Relaxed structures: P3121 Te(10-10) on P21/m In6S7(001)

4 cells of Te(10-10) on 3 of In6S7(001), with [1-210] along [100]; the film is strained by +2.2% and −2.1% in the plane and +0.5% along its normal. The learned potential PET-MAD placed the film on the substrate, for up to three pairs of terminations. DFT then relaxed up to 6 Å on each side of the interface, with the rest of the substrate held and the rest of the film rigid, and the same atoms of each slab alone.

The interface (In72S84Te72), relaxed in r2SCAN+rVV10:
228
Lattice="0 9.1297 0 -11.6573 0 0 0 0 71.68" pbc="T T F"
S -8.748 2.043 7.191
S -4.863 2.043 7.191
S -0.977 2.043 7.191
In -10.692 0.602 8.219
In -6.806 0.602 8.219
In -2.92 0.602 8.219
S -8.75 8.005 8.417
S -4.864 8.005 8.417
S -0.978 8.005 8.417
In -8.746 3.387 9.323
In -4.861 3.387 9.323
In -0.975 3.387 9.323
In -8.747 6.072 10.033
In -4.861 6.072 10.033
In -0.976 6.072 10.033
S -10.689 2.06 10.34
S -6.803 2.06 10.34
S -2.917 2.06 10.34
S -10.691 6.822 11.508
S -6.805 6.822 11.508
S -2.919 6.822 11.508
In -8.732 0.191 11.879
In -4.846 0.191 11.879
In -0.96 0.191 11.879
S -8.743 3.964 12.887
S -4.857 3.964 12.887
S -0.971 3.964 12.887
In -10.686 5.416 13.726
In -6.8 5.416 13.726
In -2.914 5.416 13.726
S -10.686 1.024 13.957
S -6.8 1.024 13.957
S -2.914 1.024 13.957
S -8.743 7.007 14.936
S -4.857 7.007 14.936
S -0.971 7.007 14.936
In -8.743 2.481 14.952
In -4.857 2.481 14.952
In -0.971 2.481 14.952
S -10.686 4.149 16.031
S -6.8 4.149 16.031
S -2.914 4.149 16.031
In -10.686 8.675 16.014
In -6.8 8.675 16.014
In -2.914 8.675 16.014
S -8.743 1.002 17.01
S -4.857 1.002 17.01
S -0.971 1.002 17.01
In -8.743 5.74 17.24
In -4.857 5.74 17.24
In -0.971 5.74 17.24
S -10.686 7.192 18.079
S -6.8 7.192 18.079
S -2.914 7.192 18.079
In -10.686 1.531 19.276
In -6.8 1.531 19.276
In -2.914 1.531 19.276
S -8.743 4.174 19.308
S -4.857 4.174 19.308
S -0.971 4.174 19.308
In -10.686 5.013 20.723
In -6.8 5.013 20.723
In -2.914 5.013 20.723
S -8.743 8.974 20.947
S -4.857 8.974 20.947
S -0.971 8.974 20.947
In -10.686 7.532 21.854
In -6.8 7.532 21.854
In -2.914 7.532 21.854
S -10.686 2.985 22.376
S -6.8 2.985 22.376
S -2.914 2.985 22.376
In -8.743 1.302 23.119
In -4.857 1.302 23.119
In -0.971 1.302 23.119
S -8.743 5.826 23.807
S -4.857 5.826 23.807
S -0.971 5.826 23.807
S -10.686 8.881 24.001
S -6.8 8.881 24.001
S -2.914 8.881 24.001
In -10.686 4.276 24.689
In -6.8 4.276 24.689
In -2.914 4.276 24.689
S -8.743 2.593 25.432
S -4.857 2.593 25.432
S -0.971 2.593 25.432
In -8.743 7.176 25.955
In -4.857 7.176 25.955
In -0.971 7.176 25.955
S -10.686 5.734 26.862
S -6.8 5.734 26.862
S -2.914 5.734 26.862
In -8.743 0.565 27.085
In -4.857 0.565 27.085
In -0.971 0.565 27.085
S -10.686 1.404 28.5
S -6.8 1.404 28.5
S -2.914 1.404 28.5
In -8.743 4.047 28.532
In -4.857 4.047 28.532
In -0.971 4.047 28.532
S -8.743 7.516 29.729
S -4.857 7.516 29.729
S -0.971 7.516 29.729
In -10.686 8.967 30.568
In -6.8 8.967 30.568
In -2.914 8.967 30.568
S -10.686 4.576 30.799
S -6.8 4.576 30.799
S -2.914 4.576 30.799
S -8.743 1.429 31.778
S -4.857 1.429 31.778
S -0.971 1.429 31.778
In -8.743 6.032 31.794
In -4.857 6.032 31.794
In -0.971 6.032 31.794
In -10.686 3.097 32.856
In -6.8 3.097 32.856
In -2.914 3.097 32.856
S -10.686 7.7 32.873
S -6.8 7.7 32.873
S -2.914 7.7 32.873
S -8.743 4.553 33.852
S -4.857 4.553 33.852
S -0.971 4.553 33.852
In -8.743 0.162 34.082
In -4.857 0.162 34.082
In -0.971 0.162 34.082
S -10.686 1.614 34.921
S -6.8 1.614 34.921
S -2.914 1.614 34.921
In -10.688 5.446 35.921
In -6.762 5.416 35.936
In -2.93 5.403 35.949
S -8.739 7.879 36.269
S -4.855 7.883 36.292
S -0.986 7.894 36.277
S -8.738 3.604 37.372
S -1.005 3.58 37.431
S -4.841 3.645 37.556
In -10.688 8.695 37.714
In -6.803 8.642 37.769
In -2.917 8.639 37.79
In -6.801 2.236 38.37
In -10.679 2.262 38.378
In -2.929 2.222 38.472
S -10.698 6.761 39.295
S -6.803 6.742 39.432
S -2.916 6.733 39.449
In -8.735 5.064 39.514
In -0.993 5.04 39.564
In -4.86 4.98 39.875
S -6.913 3.478 40.545
S -10.662 3.632 40.49
S -2.845 3.492 40.647
Te -5.066 1.76 42.871
Te -5.144 6.294 42.86
Te -10.972 1.583 42.98
Te -10.91 6.367 43.035
Te -7.062 0.07 43.817
Te -1.194 4.532 43.894
Te -7.124 4.602 43.932
Te -1.276 8.99 43.944
Te -3.162 1.748 44.917
Te -3.165 6.259 44.912
Te -8.997 1.784 44.963
Te -8.973 6.406 45.069
Te -10.971 4.078 46.807
Te -5.146 4.086 46.803
Te -10.971 8.648 46.805
Te -5.136 8.643 46.788
Te -7.086 2.291 47.83
Te -1.257 2.291 47.83
Te -7.086 6.856 47.83
Te -1.257 6.856 47.83
Te -9.02 4.084 48.869
Te -3.191 4.084 48.869
Te -9.02 8.649 48.869
Te -3.191 8.649 48.869
Te -10.965 1.805 50.678
Te -5.136 1.805 50.678
Te -10.965 6.37 50.678
Te -5.136 6.37 50.678
Te -7.086 0.009 51.719
Te -1.257 0.009 51.719
Te -7.086 4.574 51.719
Te -1.257 4.574 51.719
Te -9.02 1.801 52.758
Te -3.191 1.801 52.758
Te -9.02 6.366 52.758
Te -3.191 6.366 52.758
Te -10.965 4.087 54.567
Te -5.136 4.087 54.567
Te -10.965 8.652 54.567
Te -5.136 8.652 54.567
Te -7.086 2.291 55.608
Te -1.257 2.291 55.608
Te -7.086 6.856 55.608
Te -1.257 6.856 55.608
Te -9.02 4.084 56.647
Te -3.191 4.084 56.647
Te -9.02 8.649 56.647
Te -3.191 8.649 56.647
Te -10.965 1.805 58.455
Te -5.136 1.805 58.455
Te -10.965 6.37 58.455
Te -5.136 6.37 58.455
Te -7.086 0.009 59.496
Te -1.257 0.009 59.496
Te -7.086 4.574 59.496
Te -1.257 4.574 59.496
Te -9.03 1.799 60.519
Te -3.201 1.799 60.519
Te -9.03 6.364 60.519
Te -3.201 6.364 60.519
Te -11.029 4.077 62.402
Te -5.2 4.077 62.402
Te -11.029 8.642 62.402
Te -5.2 8.642 62.402
Te -7.127 2.308 63.536
Te -1.299 2.308 63.536
Te -7.127 6.873 63.536
Te -1.299 6.873 63.536
Te -9.111 4.005 64.457
Te -3.282 4.005 64.457
Te -9.111 8.57 64.457
Te -3.282 8.57 64.457

The strained slab of P3121 Te(10-10) alone (Te72), relaxed in r2SCAN+rVV10:
72
Lattice="0 9.1297 0 -11.6573 0 0 0 0 35.84" pbc="T T F"
Te -5.098 1.749 7.159
Te -10.925 1.75 7.157
Te -10.925 6.315 7.156
Te -5.098 6.314 7.159
Te -7.072 0.035 8.113
Te -1.241 0.036 8.113
Te -7.072 4.6 8.113
Te -1.241 4.601 8.113
Te -9.005 1.815 9.188
Te -3.175 1.815 9.187
Te -9.006 6.38 9.188
Te -3.175 6.38 9.187
Te -10.989 4.105 11.065
Te -5.16 4.105 11.064
Te -10.989 8.67 11.065
Te -5.16 8.67 11.064
Te -7.111 2.323 12.094
Te -1.282 2.323 12.094
Te -7.111 6.888 12.094
Te -1.282 6.888 12.094
Te -9.044 4.116 13.133
Te -3.216 4.116 13.133
Te -9.044 8.681 13.133
Te -3.216 8.681 13.133
Te -10.989 1.837 14.942
Te -5.161 1.837 14.942
Te -10.989 6.402 14.942
Te -5.161 6.402 14.942
Te -7.111 0.041 15.983
Te -1.282 0.041 15.983
Te -7.111 4.606 15.983
Te -1.282 4.606 15.983
Te -9.044 1.834 17.022
Te -3.216 1.834 17.022
Te -9.044 6.398 17.022
Te -3.216 6.398 17.022
Te -10.989 4.12 18.831
Te -5.161 4.12 18.831
Te -10.989 8.684 18.831
Te -5.161 8.684 18.831
Te -7.111 2.323 19.871
Te -1.282 2.323 19.871
Te -7.111 6.888 19.871
Te -1.282 6.888 19.871
Te -9.044 4.116 20.911
Te -3.216 4.116 20.911
Te -9.044 8.681 20.911
Te -3.216 8.681 20.911
Te -10.989 1.837 22.719
Te -5.161 1.837 22.719
Te -10.989 6.402 22.719
Te -5.161 6.402 22.719
Te -7.111 0.041 23.76
Te -1.282 0.041 23.76
Te -7.111 4.606 23.76
Te -1.282 4.606 23.76
Te -9.055 1.832 24.783
Te -3.226 1.832 24.783
Te -9.055 6.396 24.783
Te -3.226 6.396 24.783
Te -11.053 4.109 26.666
Te -5.225 4.109 26.666
Te -11.053 8.674 26.666
Te -5.225 8.674 26.666
Te -7.152 2.34 27.8
Te -1.323 2.34 27.8
Te -7.152 6.905 27.8
Te -1.323 6.905 27.8
Te -9.136 4.037 28.721
Te -3.307 4.037 28.721
Te -9.136 8.602 28.721
Te -3.307 8.602 28.721
